Relaxed structures from a DFT study of these cases:
- bis(cyclopentadienyl)dihydridomolybdenum adsorbed on amorphous MoO3 with 4.1 OH per nm² (a model of molybdenum's native oxide)
- the reaction MoCp2H2 → MoH(C5H5)2* + H* (MoCp2H2 = bis(cyclopentadienyl)dihydridomolybdenum) on amorphous MoO3 with 4.1 OH per nm² (a model of molybdenum's native oxide)
- the reaction O-H* + MoCp2H2 → O-MoH(C5H5)2* + H2 (MoCp2H2 = bis(cyclopentadienyl)dihydridomolybdenum) on amorphous MoO3 with 4.1 OH per nm² (a model of molybdenum's native oxide)
- the reaction O-H* + MoCp2H2 → O-MoH2(C5H5)* + CpH (MoCp2H2 = bis(cyclopentadienyl)dihydridomolybdenum) on amorphous MoO3 with 4.1 OH per nm² (a model of molybdenum's native oxide)

They can include metastable forms and reference structures, such as a clean host or a free molecule. Learned potentials proposed many of the starting structures, and made any amorphous part.

A slab (C10H16Mo25O75), relaxed in r2SCAN+rVV10 with the first 43 atoms held:
126
Lattice="13 0 0 -6.5 11.2583 0 0 0 32.5" pbc="T T F"
O -2.151 4.494 6
O -0.95 9.185 7.229
O 8.567 1.091 7.396
Mo -2.117 4.834 7.626
O -1.539 6.527 7.747
O 6.435 5.624 7.984
O 9.152 5.327 8.115
O -0.499 4.087 8.322
O 10.257 3.019 8.43
O 5.813 8.746 8.506
O 2.169 2.164 8.592
O 3.189 4.625 8.637
Mo -1.074 8.255 8.609
O 0.763 7.199 8.722
Mo 8.963 1.84 8.828
O 2.924 8.847 8.979
O 7.749 3.328 9.081
Mo 7.602 5.463 9.164
O -2.623 8.65 9.317
O 4.824 2.537 9.488
Mo 2.947 3.269 9.6
O 0.022 9.267 9.84
O 9.829 0.616 9.915
O -0.38 1.605 9.937
O 7.693 7.056 9.885
Mo 1.635 8.255 9.87
Mo -0.291 3.282 9.985
O -5.095 9.765 10.029
O 7.378 1.193 10.089
Mo 6.277 8.704 10.109
O -2.503 11.09 10.23
Mo 6.331 2.698 10.397
O 1.331 3.843 10.587
O 6.424 4.612 10.554
O -1.199 6.78 10.633
O 5.244 7.024 10.683
O 5.21 9.742 10.908
Mo -3.538 9.984 10.949
O 9.081 5.018 10.977
O -1.529 3.874 11.064
O 2.178 7.141 11.236
O 3.85 4.557 11.278
O 2.118 9.838 11.312
O 3.073 2.057 11.441
Mo 9.021 0.251 11.616
O 9.097 2.455 11.69
Mo 4.908 5.761 11.892
O -2.698 8.6 11.995
O 5.971 2.414 12.051
Mo 9.683 4.039 12.271
Mo -1.501 7.233 12.254
O -4.088 10.918 12.338
O 7.184 8.319 12.361
O 10.335 0.199 12.637
O 0.156 7.728 12.772
O 7.576 0.527 12.868
O 0.926 2.18 13.026
O -2.138 5.754 12.957
Mo 2.828 1.731 13.129
O 6.118 5.18 13.087
O 3.884 6.666 13.097
Mo 1.957 7 13.21
O 11.116 3.057 13.523
O 4.539 0.721 13.644
O 8.616 4.365 13.612
O 1.432 5.495 13.749
O 3.418 3.127 13.852
Mo 6.299 1.155 14.002
Mo 7.124 8.376 14.093
Mo -0.488 2.209 14.204
O -1.863 8.066 14.49
O 12.107 0.54 14.582
O 6.568 2.789 14.642
O 2.12 8.073 14.55
O 5.636 9.123 14.697
O 7.305 6.73 14.818
O -4.492 9.206 14.797
O 2.127 0.824 14.902
Mo 6.787 4.758 14.906
H 2.745 9.371 14.922
H -2.249 10.842 14.971
O 3.209 10.239 15.194
O 6.566 0.172 15.358
O -0.067 3.001 15.662
O 5.425 4.94 15.841
H 8.579 6.868 15.824
O -2.49 10.466 15.851
Mo -2.468 8.471 16.042
Mo 4.798 10.479 16.042
H -0.967 4.488 16.083
O 8.106 4.596 16.273
O -1.546 5.225 16.378
O -3.602 6.906 16.388
Mo -4.434 11.117 16.399
O -6.16 10.745 16.606
O 10.866 0.754 16.874
H 1.743 11.155 17.021
Mo 9.748 4.851 17.08
O -1.211 8.214 17.116
H 7.597 2.463 17.182
O 10.149 3.022 17.227
O 4.698 9.389 17.335
O -3.888 9.371 17.402
O 2.391 0.96 17.635
H -4.624 8.809 17.666
C 8.237 0.485 17.928
H 0.201 1.712 18.032
C 7.872 1.835 18.017
Mo 10.23 1.656 18.579
H -0.858 4.077 18.608
O 9.54 5.259 18.712
H 10.649 0.047 18.751
C -0.442 1.924 18.873
C 8.625 0.034 19.234
C -0.991 3.179 19.192
C 8.106 2.279 19.344
H 2.363 10.273 19.495
H 7.946 3.28 19.712
C 12.099 0.976 19.844
H 5.928 11.21 19.922
C 8.507 1.137 20.11
C 11.136 3.025 20.29
C 11.235 1.665 20.729
H 10.54 3.809 20.73
H 8.659 1.121 21.174
H 10.762 1.238 21.595

A slab (C10H16Mo25O75), relaxed in r2SCAN+rVV10 with the first 43 atoms held:
126
Lattice="13 0 0 -6.5 11.2583 0 0 0 32.5" pbc="T T F"
O -2.151 4.494 6
O -0.95 9.185 7.229
O 8.567 1.091 7.396
Mo -2.117 4.834 7.626
O -1.539 6.527 7.747
O 6.435 5.624 7.984
O 9.152 5.327 8.115
O -0.499 4.087 8.322
O 10.257 3.019 8.43
O 5.813 8.746 8.506
O 2.169 2.164 8.592
O 3.189 4.625 8.637
Mo -1.074 8.255 8.609
O 0.763 7.199 8.722
Mo 8.963 1.84 8.828
O 2.924 8.847 8.979
O 7.749 3.328 9.081
Mo 7.602 5.463 9.164
O -2.623 8.65 9.317
O 4.824 2.537 9.488
Mo 2.947 3.269 9.6
O 0.022 9.267 9.84
O 9.829 0.616 9.915
O -0.38 1.605 9.937
O 7.693 7.056 9.885
Mo 1.635 8.255 9.87
Mo -0.291 3.282 9.985
O -5.095 9.765 10.029
O 7.378 1.193 10.089
Mo 6.277 8.704 10.109
O -2.503 11.09 10.23
Mo 6.331 2.698 10.397
O 1.331 3.843 10.587
O 6.424 4.612 10.554
O -1.199 6.78 10.633
O 5.244 7.024 10.683
O 5.21 9.742 10.908
Mo -3.538 9.984 10.949
O 9.081 5.018 10.977
O -1.529 3.874 11.064
O 2.178 7.141 11.236
O 3.85 4.557 11.278
O 2.118 9.838 11.312
O 3.024 2.056 11.464
Mo 9.018 0.252 11.623
O 9.09 2.457 11.699
Mo 4.902 5.764 11.892
O -2.688 8.607 11.98
O 5.964 2.429 12.052
Mo 9.681 4.044 12.272
Mo -1.497 7.243 12.255
O 7.312 8.249 12.29
O -4.086 10.899 12.352
O 10.328 0.209 12.656
O 7.546 0.527 12.847
O 0.172 7.734 12.758
O -2.145 5.771 12.95
O 0.806 1.984 13.039
Mo 2.737 1.706 13.141
O 6.114 5.171 13.078
O 3.881 6.662 13.096
Mo 1.938 6.979 13.207
O 11.098 3.09 13.537
O 8.606 4.397 13.599
O 4.514 0.795 13.676
O 1.411 5.464 13.707
O 3.233 3.127 13.884
Mo 6.29 1.177 14.001
Mo 7.182 8.395 14.011
Mo -0.551 2.219 14.279
O 5.73 9.32 14.394
O -1.821 8.131 14.454
O 2.105 8.011 14.579
O 6.637 2.794 14.651
O -4.435 9.185 14.749
O 7.221 6.779 14.845
O 2.072 0.789 14.947
Mo 6.796 4.795 14.899
H 2.737 9.303 14.929
O 11.89 0.692 14.961
H -2.268 10.89 15.014
O 3.234 10.157 15.194
O 6.569 0.175 15.334
O 0.051 3.182 15.55
H -0.827 4.775 15.788
O 5.414 4.896 15.813
H 8.569 6.933 15.86
O -2.506 10.495 15.884
O -1.529 5.426 15.99
Mo -2.435 8.481 16.02
Mo 4.832 10.202 16.059
O 8.182 4.615 16.243
O -3.575 6.956 16.35
Mo -4.467 11.068 16.433
O 6.83 10.559 16.616
H 8.307 1.991 16.821
O 10.404 3.084 16.841
Mo 9.943 4.737 16.844
O 4.886 8.708 16.836
O -1.168 8.253 17.089
H 1.601 10.639 17.323
O 10.797 0.016 17.424
O -3.857 9.347 17.409
O 2.264 0.908 17.689
H -4.562 8.747 17.673
C 8.213 1.545 17.798
H -0.483 2.483 17.98
C 8.1 0.161 18.07
O 9.899 5.154 18.506
C -0.831 2.115 18.934
H 0.047 0.075 19
Mo 10.149 0.907 19.005
C 8.252 2.232 19.039
H 8.355 3.3 19.167
C 12.451 0.836 19.481
C 1.528 11.238 19.474
H -2.157 3.755 19.653
H 3.678 10.672 19.726
C 11.273 2.773 19.813
H 1.398 10.297 19.983
C 8.126 1.262 20.078
C 11.759 0.708 20.712
C 11.026 1.905 20.918
H 8.085 1.463 21.137
H 5.293 11.115 21.372
H 10.401 2.124 21.768

A slab (C5H12Mo25O75), relaxed in r2SCAN+rVV10 with the first 43 atoms held:
117
Lattice="13 0 0 -6.5 11.2583 0 0 0 32.5" pbc="T T F"
O -2.151 4.494 6
O -0.95 9.185 7.229
O 8.567 1.091 7.396
Mo -2.117 4.834 7.626
O -1.539 6.527 7.747
O 6.435 5.624 7.984
O 9.152 5.327 8.115
O -0.499 4.087 8.322
O 10.257 3.019 8.43
O 5.813 8.746 8.506
O 2.169 2.164 8.592
O 3.189 4.625 8.637
Mo -1.074 8.255 8.609
O 0.763 7.199 8.722
Mo 8.963 1.84 8.828
O 2.924 8.847 8.979
O 7.749 3.328 9.081
Mo 7.602 5.463 9.164
O -2.623 8.65 9.317
O 4.824 2.537 9.488
Mo 2.947 3.269 9.6
O 0.022 9.267 9.84
O 9.829 0.616 9.915
O -0.38 1.605 9.937
O 7.693 7.056 9.885
Mo 1.635 8.255 9.87
Mo -0.291 3.282 9.985
O -5.095 9.765 10.029
O 7.378 1.193 10.089
Mo 6.277 8.704 10.109
O -2.503 11.09 10.23
Mo 6.331 2.698 10.397
O 1.331 3.843 10.587
O 6.424 4.612 10.554
O -1.199 6.78 10.633
O 5.244 7.024 10.683
O 5.21 9.742 10.908
Mo -3.538 9.984 10.949
O 9.081 5.018 10.977
O -1.529 3.874 11.064
O 2.178 7.141 11.236
O 3.85 4.557 11.278
O 2.118 9.838 11.312
O 3.04 2.056 11.451
Mo 9.032 0.248 11.626
O 9.103 2.452 11.698
Mo 4.905 5.764 11.893
O 5.965 2.424 12.05
O -2.701 8.596 11.987
Mo 9.68 4.044 12.273
Mo -1.499 7.232 12.255
O -4.091 10.906 12.345
O 7.19 8.302 12.352
O 10.336 0.187 12.665
O 0.16 7.742 12.757
O 7.569 0.53 12.85
O -2.129 5.746 12.951
Mo 2.797 1.712 13.136
O 0.877 2.081 13.084
O 6.113 5.164 13.09
O 3.898 6.68 13.091
Mo 1.965 7.058 13.217
O 11.098 3.066 13.541
O 4.533 0.731 13.634
O 8.604 4.385 13.602
O 1.454 5.576 13.832
O 3.357 3.115 13.869
Mo 6.297 1.16 13.993
Mo 7.125 8.398 14.081
Mo -0.526 2.236 14.278
O -1.846 8.026 14.451
O 2.156 8.188 14.497
O 6.567 2.801 14.632
O 5.674 9.253 14.63
O 7.234 6.756 14.837
O -4.463 9.178 14.778
O 11.979 0.668 14.872
O 2.15 0.789 14.926
Mo 6.771 4.751 14.909
H -2.216 10.803 14.93
H 2.791 9.475 15.073
O 6.568 0.172 15.328
O 3.285 10.281 15.424
O -0.066 3.145 15.66
O 5.397 4.936 15.821
H 8.539 6.897 15.799
O -2.437 10.422 15.814
Mo -2.427 8.43 16.014
H -0.983 4.584 16.135
O 8.089 4.601 16.238
Mo 4.909 10.328 16.238
O -3.626 6.909 16.339
O -1.586 5.301 16.429
Mo -4.354 11.071 16.411
O -6.07 10.667 16.673
Mo 9.699 4.925 17.111
O -1.169 8.143 17.071
O 4.904 8.969 17.219
O 11.034 0.428 17.437
O 10.213 3.122 17.403
O -3.797 9.331 17.399
O 2.525 0.905 17.636
H -4.519 8.775 17.711
H 0.966 2.74 17.814
Mo 11.166 1.984 18.51
C 0.374 2.66 18.712
O 9.439 5.397 18.703
H -0.564 4.681 18.852
H 0.722 0.555 19.329
C -0.443 3.689 19.262
C 0.242 1.502 19.518
H 10.372 1.013 19.611
H 10.015 2.526 19.569
C -1.107 3.16 20.391
C -0.689 1.791 20.542
H -1.77 3.698 21.049
H 11.997 1.122 21.326

A slab (C5H12Mo25O75), relaxed in r2SCAN+rVV10 with the first 43 atoms held:
117
Lattice="13 0 0 -6.5 11.2583 0 0 0 32.5" pbc="T T F"
O -2.151 4.494 6
O -0.95 9.185 7.229
O 8.567 1.091 7.396
Mo -2.117 4.834 7.626
O -1.539 6.527 7.747
O 6.435 5.624 7.984
O 9.152 5.327 8.115
O -0.499 4.087 8.322
O 10.257 3.019 8.43
O 5.813 8.746 8.506
O 2.169 2.164 8.592
O 3.189 4.625 8.637
Mo -1.074 8.255 8.609
O 0.763 7.199 8.722
Mo 8.963 1.84 8.828
O 2.924 8.847 8.979
O 7.749 3.328 9.081
Mo 7.602 5.463 9.164
O -2.623 8.65 9.317
O 4.824 2.537 9.488
Mo 2.947 3.269 9.6
O 0.022 9.267 9.84
O 9.829 0.616 9.915
O -0.38 1.605 9.937
O 7.693 7.056 9.885
Mo 1.635 8.255 9.87
Mo -0.291 3.282 9.985
O -5.095 9.765 10.029
O 7.378 1.193 10.089
Mo 6.277 8.704 10.109
O -2.503 11.09 10.23
Mo 6.331 2.698 10.397
O 1.331 3.843 10.587
O 6.424 4.612 10.554
O -1.199 6.78 10.633
O 5.244 7.024 10.683
O 5.21 9.742 10.908
Mo -3.538 9.984 10.949
O 9.081 5.018 10.977
O -1.529 3.874 11.064
O 2.178 7.141 11.236
O 3.85 4.557 11.278
O 2.118 9.838 11.312
O 3.054 2.056 11.452
Mo 9.033 0.248 11.625
O 9.102 2.452 11.701
Mo 4.899 5.768 11.892
O -2.711 8.587 11.983
O 5.971 2.429 12.051
Mo 9.68 4.044 12.274
Mo -1.502 7.232 12.256
O -4.088 10.906 12.345
O 7.15 8.295 12.371
O 10.336 0.186 12.664
O 7.569 0.526 12.849
O 0.158 7.754 12.753
O -2.122 5.739 12.944
Mo 2.811 1.709 13.136
O 0.895 2.088 13.068
O 6.108 5.151 13.081
O 3.901 6.685 13.09
Mo 1.965 7.096 13.22
O 11.103 3.059 13.532
O 4.55 0.728 13.627
O 8.609 4.389 13.609
O 3.37 3.11 13.875
O 1.465 5.633 13.888
Mo 6.306 1.155 14.001
Mo 7.107 8.385 14.102
Mo -0.509 2.237 14.258
O -1.851 8.006 14.445
O 2.185 8.26 14.46
O 6.59 2.791 14.645
O 5.673 9.239 14.681
O 12.027 0.662 14.841
O -4.473 9.169 14.764
O 2.168 0.772 14.918
Mo 6.757 4.759 14.894
O 7.239 6.733 14.858
H -2.196 10.745 14.929
H 2.808 9.575 15.084
O 6.579 0.16 15.329
O 3.296 10.378 15.434
O -0.044 3.154 15.639
O 5.382 4.92 15.807
H 8.547 6.863 15.817
O -2.428 10.376 15.81
H -0.967 4.559 15.951
Mo -2.424 8.373 16.023
O -1.625 5.254 16.195
O 8.114 4.551 16.273
O -3.613 6.871 16.347
Mo 4.912 10.385 16.274
Mo -4.336 11.046 16.401
O -6.049 10.632 16.659
Mo 9.771 4.755 17.017
O -1.156 8.072 17.064
O 10.271 3.033 17.264
O 4.82 9.025 17.251
O 11.153 0.51 17.433
O -3.781 9.304 17.391
O 2.538 0.882 17.625
H -4.499 8.754 17.724
H 1.083 2.887 17.786
Mo 11.394 2.046 18.579
O 9.653 5.321 18.602
C 0.513 2.859 18.703
H -0.519 4.842 18.696
C -0.348 3.891 19.179
H 0.99 0.836 19.5
C 0.452 1.765 19.607
H 10.185 2.588 19.572
H 10.811 1.049 19.768
C -0.963 3.429 20.361
C -0.474 2.105 20.621
H -1.659 3.981 20.97
H -0.741 1.493 21.467

A slab (C5H12Mo25O75), relaxed in r2SCAN+rVV10 with the first 43 atoms held:
117
Lattice="13 0 0 -6.5 11.2583 0 0 0 32.5" pbc="T T F"
O -2.15 4.494 6
O -0.95 9.185 7.229
O 8.567 1.091 7.396
Mo -2.117 4.834 7.626
O -1.539 6.527 7.747
O 6.435 5.624 7.984
O 9.152 5.327 8.115
O -0.499 4.086 8.322
O 10.257 3.019 8.43
O 5.812 8.746 8.506
O 2.169 2.164 8.592
O 3.189 4.625 8.637
Mo -1.074 8.255 8.609
O 0.763 7.199 8.722
Mo 8.962 1.84 8.828
O 2.924 8.847 8.979
O 7.749 3.328 9.081
Mo 7.602 5.463 9.164
O -2.623 8.65 9.317
O 4.824 2.537 9.488
Mo 2.947 3.269 9.6
O 0.022 9.267 9.84
O 9.829 0.616 9.915
O -0.38 1.605 9.937
O 7.693 7.056 9.885
Mo 1.635 8.255 9.87
Mo -0.29 3.282 9.985
O -5.095 9.765 10.029
O 7.378 1.193 10.089
Mo 6.277 8.704 10.109
O -2.503 11.09 10.23
Mo 6.331 2.698 10.397
O 1.331 3.843 10.587
O 6.424 4.612 10.554
O -1.199 6.78 10.633
O 5.244 7.024 10.683
O 5.21 9.742 10.908
Mo -3.538 9.984 10.949
O 9.081 5.018 10.977
O -1.529 3.874 11.064
O 2.178 7.141 11.236
O 3.85 4.557 11.278
O 2.118 9.838 11.312
O 3.06 2.06 11.458
Mo 9.038 0.245 11.619
O 9.121 2.452 11.705
Mo 4.904 5.765 11.894
O -2.722 8.576 11.976
O 5.983 2.428 12.053
Mo 9.69 4.048 12.271
Mo -1.502 7.228 12.257
O -4.084 10.921 12.337
O 7.072 8.309 12.397
O 10.345 0.171 12.648
O 0.158 7.75 12.748
O 7.591 0.528 12.861
O -2.105 5.72 12.936
O 0.981 2.267 13.141
O 6.112 5.146 13.081
O 3.902 6.679 13.093
Mo 2.884 1.73 13.155
Mo 1.973 7.11 13.224
O 11.146 3.019 13.537
O 4.583 0.698 13.606
O 8.629 4.378 13.617
O 3.514 3.117 13.862
O 1.468 5.667 13.942
Mo 6.332 1.143 14.013
Mo 7.063 8.376 14.13
Mo -0.472 2.19 14.248
O -1.861 7.998 14.416
O 2.197 8.309 14.422
O 12.168 0.531 14.525
O 6.605 2.779 14.659
O -4.514 9.187 14.741
O 7.265 6.711 14.847
O 5.617 9.147 14.797
O 2.216 0.807 14.898
Mo 6.765 4.748 14.9
H -2.185 10.713 14.875
H 2.814 9.69 15.05
O 6.593 0.145 15.339
O 3.287 10.501 15.378
H -1.109 4.574 15.813
O 5.381 4.918 15.798
H 8.531 6.872 15.753
O -2.415 10.355 15.761
O -0.218 2.88 15.86
O -1.727 5.3 16.008
Mo -2.419 8.359 16.002
Mo 4.904 10.519 16.23
O 8.106 4.531 16.321
O -3.642 6.902 16.311
Mo -4.309 11.044 16.372
O -6.02 10.65 16.587
O 11.359 0.837 17.04
Mo 9.759 4.814 17.041
O -1.15 8.034 17.037
O 10.402 3.2 17.398
O -3.752 9.314 17.366
O 4.732 9.373 17.443
O 2.58 0.86 17.609
H 2.052 3.252 17.6
H 0.226 5.235 17.58
H -4.456 8.771 17.736
Mo -0.764 2.432 18.001
C 1.278 3.41 18.334
C 0.311 4.456 18.323
H -0.078 1.04 18.592
O 9.682 5.539 18.569
H 11.398 1.715 19.254
C -0.551 4.267 19.424
C 1.024 2.582 19.455
H -1.428 4.856 19.65
H 1.622 1.742 19.764
C -0.13 3.104 20.12
H -0.574 2.71 21.018

A slab (C10H18Mo25O75), relaxed in r2SCAN+rVV10 with the first 43 atoms held:
128
Lattice="13 0 0 -6.5 11.2583 0 0 0 32.5" pbc="T T F"
O -2.151 4.494 6
O -0.95 9.185 7.229
O 8.567 1.091 7.396
Mo -2.117 4.834 7.626
O -1.539 6.527 7.747
O 6.435 5.624 7.984
O 9.152 5.327 8.115
O -0.499 4.087 8.322
O 10.257 3.019 8.43
O 5.813 8.746 8.506
O 2.169 2.164 8.592
O 3.189 4.625 8.637
Mo -1.074 8.255 8.609
O 0.763 7.199 8.722
Mo 8.963 1.84 8.828
O 2.924 8.847 8.979
O 7.749 3.328 9.081
Mo 7.602 5.463 9.164
O -2.623 8.65 9.317
O 4.824 2.537 9.488
Mo 2.947 3.269 9.6
O 0.022 9.267 9.84
O 9.829 0.616 9.915
O -0.38 1.605 9.937
O 7.693 7.056 9.885
Mo 1.635 8.255 9.87
Mo -0.291 3.282 9.985
O -5.095 9.765 10.029
O 7.378 1.193 10.089
Mo 6.277 8.704 10.109
O -2.503 11.09 10.23
Mo 6.331 2.698 10.397
O 1.331 3.843 10.587
O 6.424 4.612 10.554
O -1.199 6.78 10.633
O 5.244 7.024 10.683
O 5.21 9.742 10.908
Mo -3.538 9.984 10.949
O 9.081 5.018 10.977
O -1.529 3.874 11.064
O 2.178 7.141 11.236
O 3.85 4.557 11.278
O 2.118 9.838 11.312
O 3.005 2.067 11.441
Mo 9.024 0.252 11.627
O 9.098 2.449 11.697
Mo 4.908 5.76 11.889
O -2.691 8.602 11.999
O 5.995 2.436 12.056
Mo 9.682 4.039 12.275
Mo -1.496 7.238 12.256
O -4.115 10.891 12.339
O 7.198 8.268 12.375
O 10.336 0.195 12.656
O 0.169 7.761 12.757
O 7.575 0.516 12.902
O -2.138 5.755 12.945
O 0.801 1.912 13.045
Mo 2.743 1.683 13.117
O 6.126 5.169 13.083
O 3.876 6.654 13.099
Mo 1.945 7.001 13.193
O 4.524 0.812 13.466
O 11.109 3.095 13.532
O 8.614 4.378 13.615
O 1.39 5.473 13.645
Mo 6.23 1.154 13.95
O 3.187 3.103 13.906
Mo 7.179 8.346 14.108
Mo -0.546 2.197 14.266
O -1.811 7.951 14.497
O 6.53 2.779 14.629
O 2.126 7.999 14.593
O 5.754 9.216 14.685
O -4.383 9.116 14.765
O 11.922 0.661 14.924
Mo 6.753 4.721 14.888
O 7.271 6.695 14.871
O 2.266 0.695 14.951
H 2.877 9.301 15.072
O 6.306 0.124 15.33
O 3.358 10.115 15.416
O 0.142 3.104 15.541
H -1.507 10.706 15.749
O 5.348 4.929 15.759
H 1.479 5.441 15.796
H 8.611 6.696 15.827
H -1.75 5.063 16.081
Mo -2.404 8.252 16.079
O -2.34 10.23 16.062
O 8.058 4.482 16.272
O -3.527 6.679 16.317
Mo 4.938 10.324 16.289
Mo -4.292 10.956 16.415
O 10.338 2.818 16.638
H 2.288 3.026 16.606
C 2.205 5.253 16.57
O -6.038 10.622 16.618
Mo 9.835 4.461 16.847
C 2.636 3.969 16.994
H 10.775 1.362 17.123
O -1.132 7.858 17.108
H 0.097 3.548 17.181
H 2.782 7.286 17.283
O 4.963 8.999 17.332
O 10.978 0.42 17.425
C 2.872 6.215 17.374
O -3.898 9.108 17.366
H -4.677 8.574 17.557
O 2.577 0.78 17.654
C 3.57 4.128 18.045
O 0.056 3.915 18.092
C 3.714 5.518 18.287
H 4.089 3.328 18.547
O 9.977 4.827 18.489
Mo 1.498 4.997 18.752
H 0.87 7.956 18.857
H 4.369 5.97 19.015
H -1.212 6.277 19.017
C 0.805 7.096 19.506
C -0.313 6.233 19.609
H 2.096 3.757 19.688
C 1.801 6.642 20.419
C 0.012 5.215 20.54
H 2.767 7.096 20.576
H -0.604 4.361 20.769
C 1.314 5.476 21.053
H 1.833 4.893 21.796

A slab (C10H18Mo25O75), relaxed in r2SCAN+rVV10 with the first 43 atoms held:
128
Lattice="13 0 0 -6.5 11.2583 0 0 0 32.5" pbc="T T F"
O -2.151 4.494 6
O -0.95 9.185 7.229
O 8.567 1.091 7.396
Mo -2.117 4.834 7.626
O -1.539 6.527 7.747
O 6.435 5.624 7.984
O 9.152 5.327 8.115
O -0.499 4.087 8.322
O 10.257 3.019 8.43
O 5.813 8.746 8.506
O 2.169 2.164 8.592
O 3.189 4.625 8.637
Mo -1.074 8.255 8.609
O 0.763 7.199 8.722
Mo 8.963 1.84 8.828
O 2.924 8.847 8.979
O 7.749 3.328 9.081
Mo 7.602 5.463 9.164
O -2.623 8.65 9.317
O 4.824 2.537 9.488
Mo 2.947 3.269 9.6
O 0.022 9.267 9.84
O 9.829 0.616 9.915
O -0.38 1.605 9.937
O 7.693 7.056 9.885
Mo 1.635 8.255 9.87
Mo -0.291 3.282 9.985
O -5.095 9.765 10.029
O 7.378 1.193 10.089
Mo 6.277 8.704 10.109
O -2.503 11.09 10.23
Mo 6.331 2.698 10.397
O 1.331 3.843 10.587
O 6.424 4.612 10.554
O -1.199 6.78 10.633
O 5.244 7.024 10.683
O 5.21 9.742 10.908
Mo -3.538 9.984 10.949
O 9.081 5.018 10.977
O -1.529 3.874 11.064
O 2.178 7.141 11.236
O 3.85 4.557 11.278
O 2.118 9.838 11.312
O 3.009 2.064 11.443
Mo 9.026 0.251 11.627
O 9.094 2.448 11.703
Mo 4.906 5.763 11.889
O -2.688 8.605 12.005
O 5.999 2.445 12.057
Mo 9.673 4.04 12.281
Mo -1.5 7.235 12.256
O -4.113 10.893 12.336
O 7.176 8.268 12.388
O 10.329 0.191 12.666
O 0.164 7.744 12.766
O 7.562 0.509 12.883
O -2.145 5.755 12.946
O 0.806 1.933 13.046
Mo 2.736 1.692 13.119
O 6.118 5.159 13.067
O 3.894 6.673 13.095
Mo 1.959 7.028 13.199
O 4.532 0.823 13.473
O 11.103 3.109 13.533
O 8.596 4.375 13.614
O 1.439 5.515 13.728
O 3.197 3.113 13.896
Mo 6.237 1.14 13.958
Mo 7.16 8.351 14.121
Mo -0.547 2.219 14.272
O -1.819 7.934 14.527
O 2.147 8.086 14.547
O 6.554 2.745 14.648
O 5.754 9.245 14.702
O -4.391 9.103 14.769
O 2.268 0.696 14.922
O 11.925 0.685 14.935
Mo 6.732 4.729 14.897
O 7.231 6.7 14.892
H 2.891 9.354 15.09
O 6.335 0.091 15.316
O 0.132 3.132 15.539
O 3.363 10.16 15.462
O 5.304 4.891 15.737
H -1.512 10.7 15.747
H 8.564 6.713 15.871
H 0.54 5.777 16.008
H -1.802 5.082 16.053
Mo -2.438 8.258 16.096
O -2.349 10.238 16.056
O 8.039 4.486 16.292
Mo 4.951 10.365 16.321
O -3.572 6.704 16.355
Mo -4.285 10.998 16.417
H 2.256 3.761 16.452
O 10.323 2.823 16.632
O -6.029 10.676 16.627
C 1.401 5.812 16.655
Mo 9.811 4.458 16.851
C 2.307 4.744 16.894
H 10.784 1.393 17.155
O -1.185 7.873 17.153
H 0.139 3.451 17.321
O 5.004 9.038 17.355
O -3.914 9.155 17.377
O 10.997 0.455 17.462
C 1.814 6.907 17.454
H 1.326 7.867 17.488
O 2.596 0.842 17.625
H -4.703 8.641 17.583
C 3.281 5.177 17.828
O 0.049 3.73 18.249
H 4.113 4.595 18.185
C 2.974 6.513 18.182
O 9.964 4.816 18.492
Mo 1.168 5.202 18.863
H 3.528 7.131 18.872
H -1.488 6.604 19.326
H 2.198 4.061 19.507
C -0.658 6.263 19.922
H 0.753 7.994 19.89
C 0.54 6.984 20.203
H -1.242 4.187 20.394
C -0.536 4.991 20.523
C 1.396 6.144 20.963
C 0.72 4.903 21.162
H 2.378 6.395 21.332
H 1.103 4.052 21.701
